Relaxed surfaces of HgS (C2/c)

Miller indices refer to the conventional cell with roughly a = 7.5 Å, b = 4.4 Å, c = 7.2 Å, beta = 118.8°. A slab's termination, or an adsorbate's site, needn't be the most stable one. Unless it was free, the lattice is the bulk crystal's, which may come from another functional.

A (100) slab (10 Hg and 10 S atoms), relaxed in r2SCAN:
20
Lattice="4.3267 0 0 0 7.2293 0 0 0 27.4043" pbc="T T F"
S 2.821 1.798 7.045
S 1.506 5.413 7.045
Hg 0.022 3.586 7.136
Hg 4.305 7.201 7.136
Hg 2.165 1.503 10.373
S 0.638 3.309 10.386
Hg 2.162 5.118 10.373
S 3.689 6.923 10.386
S 1.525 1.186 13.702
Hg 0 2.993 13.702
S 2.801 4.8 13.702
Hg 0 6.608 13.702
Hg 2.165 0.868 17.031
S 3.689 2.677 17.018
Hg 2.162 4.483 17.031
S 0.638 6.292 17.018
Hg 4.305 2.4 20.269
Hg 0.022 6.015 20.269
S 2.821 0.573 20.359
S 1.506 4.188 20.359
